Relaxed structures: Fm-3m Ac(100) on Fm-3m LiF(100)

1 cell of Ac(100) on 2 of LiF(100), with [01-1] along [001]; the film is strained by −0.9% and −0.9% in the plane and +1.2% along its normal. The learned potential PET-MAD placed the film on the substrate, for up to three pairs of terminations. DFT then relaxed up to 6 Å on each side of the interface, with the rest of the substrate held and the rest of the film rigid, and the same atoms of each slab alone.

The interface (Ac5F18Li18), relaxed in r2SCAN+rVV10:
41
Lattice="2.8046 2.8046 0 -2.8046 2.8046 0 0 0 43.2" pbc="T T F"
F -1.398 1.402 6.933
F -1.398 4.207 6.933
Li -2.803 2.803 7.015
Li 0.001 2.803 7.015
Li -1.398 1.404 8.949
Li -1.398 4.209 8.949
F -2.802 2.804 8.959
F 0.003 2.804 8.959
Li 0 0 10.948
F -1.402 1.402 10.948
F 1.402 1.402 10.948
Li 0 2.805 10.948
F 0 0 12.932
Li -1.402 1.402 12.932
Li 1.402 1.402 12.932
F 0 2.805 12.932
Li 0 0 14.915
F -1.402 1.402 14.915
F 1.402 1.402 14.915
Li 0 2.805 14.915
F 0 0 16.898
Li -1.402 1.402 16.898
Li 1.402 1.402 16.898
F 0 2.805 16.898
F 1.399 1.401 18.879
Li -0.004 2.803 18.883
Li 2.801 2.804 18.884
F 1.399 4.205 18.888
Li 1.396 1.4 20.878
F -0.006 2.802 20.869
F 2.798 2.802 20.869
Li 1.396 4.204 20.862
F 1.395 1.399 22.785
Li -0.008 2.802 22.851
Li 2.798 2.802 22.851
F 1.395 4.203 23.014
Ac 1.395 4.198 26.052
Ac -1.41 4.197 28.717
Ac 1.395 4.195 31.497
Ac 1.385 1.4 34.188
Ac 1.378 4.21 36.809

The strained slab of Fm-3m Ac(100) alone (Ac5), relaxed in r2SCAN+rVV10:
5
Lattice="2.8046 2.8046 0 -2.8046 2.8046 0 0 0 24" pbc="T T F"
Ac 1.389 4.161 6.612
Ac -1.413 4.159 9.267
Ac 1.395 4.156 11.985
Ac -1.419 4.166 14.676
Ac 1.379 4.171 17.297
